Relaxed structures from a DFT study of the reaction OH* + EtSH → SEt* + H2O (surface group's replacement) on hydroxylated monoclinic HfO2(-111), with 2.3 terminal OH and 2.3 bridging OH per nm²

They can include metastable forms and reference structures, such as a clean host or a free molecule. Learned potentials proposed many of the starting structures, and made any amorphous part.

A slab (C2H16Hf36O77S), relaxed in r2SCAN+rVV10 with the first 45 atoms held:
132
Lattice="11.8704 0 0 -4.9449 11.0328 0 0 0 27.5" pbc="T T F"
H 5.751 0.775 6.004
H 0.148 4.439 6
H 6.411 8.122 6.001
O 6.536 0.742 6.556
O 0.933 4.409 6.553
O 7.196 8.091 6.554
H 7.313 2.317 6.789
H 1.708 5.995 6.787
H -3.897 9.674 6.787
O 7.827 3.063 7.194
O 2.221 6.74 7.193
O -3.384 10.418 7.194
O 10.59 0.437 7.717
O 4.985 4.115 7.717
O -0.62 7.793 7.717
O 4.18 0.523 7.891
O -1.425 4.201 7.891
O 4.84 7.878 7.891
O 1.743 1.992 8.309
Hf 9.5 2.307 8.263
O 8.008 5.67 8.308
Hf 3.895 5.984 8.263
O 2.403 9.348 8.307
Hf -1.71 9.662 8.263
Hf 6.26 0.164 8.485
O 8.253 0.694 8.528
Hf 3.756 2.563 8.468
Hf 0.655 3.841 8.484
O 2.648 4.372 8.528
Hf -1.849 6.241 8.467
Hf 6.92 7.519 8.484
O -2.957 8.05 8.527
Hf 4.416 9.918 8.467
Hf 0.508 0.409 8.787
Hf 6.774 4.087 8.787
Hf 1.168 7.764 8.787
O 5.817 2.115 9.188
O 0.213 5.793 9.187
O 6.478 9.47 9.187
O -0.555 2.245 9.378
O 5.71 5.923 9.378
O 0.105 9.6 9.378
O 8.502 3.201 9.728
O 2.897 6.879 9.728
O -2.708 10.556 9.728
O 3.696 2.772 10.431
O -1.901 6.43 10.432
O 4.359 10.113 10.44
O 6.614 0.14 10.793
O 1.009 3.831 10.785
O 7.272 7.523 10.803
O 0.205 0.29 10.939
O 6.465 3.982 10.946
O 0.861 7.654 10.938
Hf 5.495 1.988 11.291
Hf -0.099 5.648 11.299
Hf 6.134 9.332 11.286
Hf -0.27 2.276 11.544
O 4.228 0.411 11.594
O -1.376 4.086 11.622
Hf 5.992 5.967 11.607
O 4.878 7.772 11.617
Hf 0.384 9.625 11.554
O 9.627 1.666 11.674
O 4.027 5.365 11.703
O -1.607 9.037 11.672
Hf -2.682 10.88 11.728
Hf 8.51 3.49 11.75
Hf 2.909 7.172 11.769
Hf 8.355 0.117 11.99
Hf 2.754 3.803 11.991
Hf -2.837 7.442 11.963
O 1.763 1.805 12.332
O 8.045 5.464 12.336
O 2.41 9.148 12.366
O 7.234 1.954 12.491
O 1.64 5.636 12.506
O -3.982 9.314 12.542
O 4.534 2.989 12.837
O -1.049 6.683 12.842
O 5.233 10.327 12.877
O -0.299 2.498 13.574
O 6.029 6.282 13.628
O 0.317 9.837 13.598
O 8.8 3.508 13.915
O -2.385 10.908 13.865
O 3.19 7.225 13.973
O 8.013 0.001 14.055
O 2.386 3.64 14.074
O -3.169 7.326 14.061
Hf 1.476 1.705 14.505
Hf 7.717 5.339 14.497
Hf 2.113 9.033 14.513
Hf -3.615 9.308 14.601
O 5.587 1.35 14.726
O -0.017 5.063 14.689
Hf 7.579 1.911 14.804
Hf 4.482 3.197 14.8
Hf 2.004 5.606 14.848
Hf -1.119 6.86 14.809
Hf 5.172 10.612 14.832
O 0.292 0.092 15.015
Hf -1.256 3.472 15.029
O 6.506 3.732 14.994
O 0.864 7.451 15.028
O 6.351 8.783 15.071
Hf -0.62 10.825 15.063
Hf 4.953 7.195 15.229
O 4.078 5.163 15.258
O 9.657 1.562 15.424
O -1.755 8.963 15.492
O 3.926 9.125 15.491
O 3.254 1.643 15.58
O -2.333 5.321 15.563
O 0.409 2.708 16.086
O 6.771 6.309 16.085
O 1.05 10.055 16.11
H 0.931 3.452 16.509
H 1.564 10.81 16.51
O 7.289 1.304 16.729
O 1.651 4.928 16.712
H 6.659 5.966 16.975
H 8.073 1.261 17.282
H 2.306 5.172 17.381
S 4.043 6.885 17.578
H 5.672 9.434 17.632
H 3.171 9.105 17.85
C 3.879 8.501 18.419
C 5.197 9.234 18.598
H 5.044 10.188 19.112
H 5.902 8.64 19.183
H 3.43 8.287 19.39
